Relaxed structures from a DFT study of CH3N(CH2)CH2 adsorbed on Al/Sc-terminated Al3Sc(111)

They can include metastable forms and reference structures, such as a clean host or a free molecule. Learned potentials proposed many of the starting structures, and made any amorphous part.

A slab (Al48C3H7NSc16), relaxed in rev-vdW-DF2 with the first 32 atoms held:
75
Lattice="11.5808 0 0 -5.7904 10.0292 0 0 0 25" pbc="T T F"
Sc 0 0 6
Al 2.895 0 6
Sc 5.79 0 6
Al 8.686 0 6
Al -1.448 2.507 6
Al 1.448 2.507 6
Al 4.343 2.507 6
Al 7.238 2.507 6
Sc -2.895 5.015 6
Al 0 5.015 6
Sc 2.895 5.015 6
Al 5.79 5.015 6
Al -4.343 7.522 6
Al -1.448 7.522 6
Al 1.448 7.522 6
Al 4.343 7.522 6
Al 1.448 0.836 8.364
Al 4.343 0.836 8.364
Al 7.238 0.836 8.364
Al 10.133 0.836 8.364
Sc 0 3.343 8.364
Al 2.895 3.343 8.364
Sc 5.79 3.343 8.364
Al 8.686 3.343 8.364
Al -1.448 5.85 8.364
Al 1.448 5.85 8.364
Al 4.343 5.85 8.364
Al 7.238 5.85 8.364
Sc -2.895 8.358 8.364
Al 0 8.358 8.364
Sc 2.895 8.358 8.364
Al 5.79 8.358 8.364
Al -0.014 1.695 10.733
Sc 2.896 1.673 10.74
Al 5.803 1.67 10.731
Sc 8.677 1.677 10.727
Al 7.245 4.169 10.731
Sc -0.002 6.687 10.719
Sc 5.79 6.685 10.74
Al 4.316 9.193 10.733
Al -1.392 4.156 10.767
Al 1.452 4.189 10.78
Al -2.895 6.716 10.76
Al 2.889 6.677 10.78
Al -4.312 9.176 10.764
Al -1.473 9.178 10.76
Al 1.495 9.157 10.766
Al 4.4 4.146 10.863
Sc 11.57 0.006 13.035
Sc -2.866 5.016 13.029
Sc 0.013 10.003 13.028
Al 1.303 2.495 13.07
Al 4.281 7.653 13.07
Al 7.193 2.533 13.203
Al -4.309 7.53 13.245
Al -2.885 9.995 13.245
Al 8.665 0.003 13.258
Al 4.357 2.417 13.26
Al 10.12 2.523 13.258
Al 0.005 4.988 13.252
Sc 3 4.954 13.268
Al 5.875 5.048 13.261
Al -1.442 7.519 13.266
Al 1.473 7.531 13.252
C 3.61 3.229 15.116
C 4.797 5.287 15.116
N 3.492 4.669 15.361
H 2.701 2.714 15.458
H 4.789 6.332 15.46
H 4.47 2.826 15.693
H 5.577 4.744 15.694
C 2.838 5.045 16.62
H 1.84 4.587 16.658
H 2.727 6.138 16.652
H 3.436 4.708 17.487

A slab (Al48C3H7NSc16), relaxed in rev-vdW-DF2 with the first 32 atoms held:
75
Lattice="11.5808 0 0 -5.7904 10.0292 0 0 0 25" pbc="T T F"
Sc 0 0 6
Al 2.895 0 6
Sc 5.79 0 6
Al 8.686 0 6
Al -1.448 2.507 6
Al 1.448 2.507 6
Al 4.343 2.507 6
Al 7.238 2.507 6
Sc -2.895 5.015 6
Al 0 5.015 6
Sc 2.895 5.015 6
Al 5.79 5.015 6
Al -4.343 7.522 6
Al -1.448 7.522 6
Al 1.448 7.522 6
Al 4.343 7.522 6
Al 1.448 0.836 8.364
Al 4.343 0.836 8.364
Al 7.238 0.836 8.364
Al 10.133 0.836 8.364
Sc 0 3.343 8.364
Al 2.895 3.343 8.364
Sc 5.79 3.343 8.364
Al 8.686 3.343 8.364
Al -1.448 5.85 8.364
Al 1.448 5.85 8.364
Al 4.343 5.85 8.364
Al 7.238 5.85 8.364
Sc -2.895 8.358 8.364
Al 0 8.358 8.364
Sc 2.895 8.358 8.364
Al 5.79 8.358 8.364
Sc 2.904 1.681 10.744
Sc 8.689 1.651 10.7
Al 4.348 4.164 10.738
Sc 5.774 6.674 10.721
Al -4.354 9.224 10.706
Al -1.481 9.199 10.74
Al -0.002 1.729 10.766
Al 5.801 1.701 10.766
Al -1.459 4.162 10.756
Al 1.423 4.164 10.756
Al 7.211 4.162 10.81
Al -2.899 6.733 10.79
Sc -0.025 6.683 10.766
Al 2.888 6.715 10.777
Al 1.459 9.163 10.765
Al 4.299 9.172 10.769
Sc -0.016 0.041 13.039
Al -4.386 7.693 12.981
Sc -0.011 10.005 13.045
Al 0.081 4.902 13.133
Sc 2.935 5.009 13.057
Al 7.246 2.435 13.174
Al -1.431 2.534 13.199
Sc -2.909 5.074 13.176
Al -2.888 10.017 13.244
Al 1.464 2.5 13.281
Al 4.418 2.554 13.252
Al 5.827 5.032 13.283
Al -1.502 7.547 13.309
Al 1.451 7.523 13.274
Al 4.322 7.534 13.257
Al 2.88 9.991 13.257
C 7.113 5.446 15.103
C -2.244 6.52 15.137
N -3.02 5.282 15.305
H 6.767 6.427 15.481
H -1.275 6.386 15.641
H -2.774 7.379 15.593
H 6.6 4.65 15.662
H 8.422 3.485 16.384
H -1.55 4.253 16.397
C 8.95 4.447 16.448
H 8.704 4.947 17.402

A slab (Al48C3H7NSc16), relaxed in rev-vdW-DF2 with the first 32 atoms held:
75
Lattice="11.5808 0 0 -5.7904 10.0292 0 0 0 25" pbc="T T F"
Sc 0 0 6
Al 2.895 0 6
Sc 5.79 0 6
Al 8.686 0 6
Al -1.448 2.507 6
Al 1.448 2.507 6
Al 4.343 2.507 6
Al 7.238 2.507 6
Sc -2.895 5.015 6
Al 0 5.015 6
Sc 2.895 5.015 6
Al 5.79 5.015 6
Al -4.343 7.522 6
Al -1.448 7.522 6
Al 1.448 7.522 6
Al 4.343 7.522 6
Al 1.448 0.836 8.364
Al 4.343 0.836 8.364
Al 7.238 0.836 8.364
Al 10.133 0.836 8.364
Sc 0 3.343 8.364
Al 2.895 3.343 8.364
Sc 5.79 3.343 8.364
Al 8.686 3.343 8.364
Al -1.448 5.85 8.364
Al 1.448 5.85 8.364
Al 4.343 5.85 8.364
Al 7.238 5.85 8.364
Sc -2.895 8.358 8.364
Al 0 8.358 8.364
Sc 2.895 8.358 8.364
Al 5.79 8.358 8.364
Sc 8.665 1.649 10.685
Al -0.008 1.696 10.737
Sc 2.898 1.68 10.736
Al 1.447 4.163 10.731
Sc 5.76 6.685 10.683
Al -4.334 9.188 10.73
Al -1.469 9.206 10.735
Al 5.798 1.73 10.761
Al -1.428 4.155 10.829
Al 4.39 4.166 10.753
Al 7.248 4.186 10.809
Al -2.909 6.726 10.832
Sc -0.029 6.672 10.813
Al 2.877 6.713 10.758
Al 1.455 9.169 10.756
Al 4.296 9.171 10.755
Sc 0.004 0.009 13.027
Sc 5.812 0.042 13.028
Sc 2.939 5.018 13.027
Al 10.132 2.414 13.097
Al 7.146 7.59 13.088
Al 2.906 0 13.212
Al 1.458 2.522 13.209
Al 4.401 2.547 13.24
Al 7.257 2.538 13.246
Al 5.82 5.011 13.235
Al 1.483 7.554 13.238
Al 0.099 4.932 13.268
Sc -2.758 5.098 13.298
Al 4.326 7.538 13.252
Al -1.465 7.658 13.281
Al 2.891 10.009 13.253
C -0.909 4.801 15.15
C -2.114 6.838 15.152
N -2.225 5.397 15.393
H -0.892 3.763 15.506
H -3.018 7.352 15.503
H -0.139 5.374 15.713
H -1.245 7.238 15.72
H 8.623 3.926 16.702
C -2.862 5.02 16.66
H 7.715 5.465 16.705
H -2.262 5.373 17.52

A slab (Al48C3H7NSc16), relaxed in rev-vdW-DF2 with the first 32 atoms held:
75
Lattice="11.5808 0 0 -5.7904 10.0292 0 0 0 25" pbc="T T F"
Sc 0 0 6
Al 2.895 0 6
Sc 5.79 0 6
Al 8.686 0 6
Al -1.448 2.507 6
Al 1.448 2.507 6
Al 4.343 2.507 6
Al 7.238 2.507 6
Sc -2.895 5.015 6
Al 0 5.015 6
Sc 2.895 5.015 6
Al 5.79 5.015 6
Al -4.343 7.522 6
Al -1.448 7.522 6
Al 1.448 7.522 6
Al 4.343 7.522 6
Al 1.448 0.836 8.364
Al 4.343 0.836 8.364
Al 7.238 0.836 8.364
Al 10.133 0.836 8.364
Sc 0 3.343 8.364
Al 2.895 3.343 8.364
Sc 5.79 3.343 8.364
Al 8.686 3.343 8.364
Al -1.448 5.85 8.364
Al 1.448 5.85 8.364
Al 4.343 5.85 8.364
Al 7.238 5.85 8.364
Sc -2.895 8.358 8.364
Al 0 8.358 8.364
Sc 2.895 8.358 8.364
Al 5.79 8.358 8.364
Sc 2.888 1.699 10.718
Sc 8.686 1.671 10.698
Al 1.444 4.18 10.718
Al 4.391 4.151 10.747
Al -2.936 6.681 10.739
Al 2.893 6.689 10.718
Sc 5.763 6.678 10.718
Al -1.464 9.232 10.739
Al -0.004 1.71 10.77
Al 5.798 1.691 10.783
Al -1.414 4.166 10.797
Al 7.225 4.163 10.783
Sc -0.025 6.701 10.791
Al -4.31 9.175 10.782
Al 1.476 9.171 10.797
Al 4.307 9.178 10.77
Sc 2.925 4.998 13.001
Sc -5.787 10.027 13.044
Sc -2.852 5.009 13.099
Al -1.707 7.672 13.09
Sc 0.026 9.995 13.099
Al 8.718 0.003 13.212
Al 2.883 0.069 13.22
Al 1.419 2.544 13.236
Al 4.384 2.518 13.249
Al 10.147 2.477 13.212
Al 0.045 5 13.245
Al 5.802 4.973 13.249
Al 1.483 7.491 13.245
Al 4.296 7.528 13.235
Al 7.172 7.499 13.22
Al 7.246 2.503 13.262
C -0.967 5.783 14.936
C 0.298 7.976 14.936
N -1.035 7.283 14.979
H -1.986 5.433 15.233
H 0.09 9.034 15.232
H -0.325 5.412 15.762
H 0.94 7.607 15.763
H -2.83 7.287 16.1
C -1.828 7.741 16.142
H -1.938 8.834 16.101
H -1.323 7.449 17.078
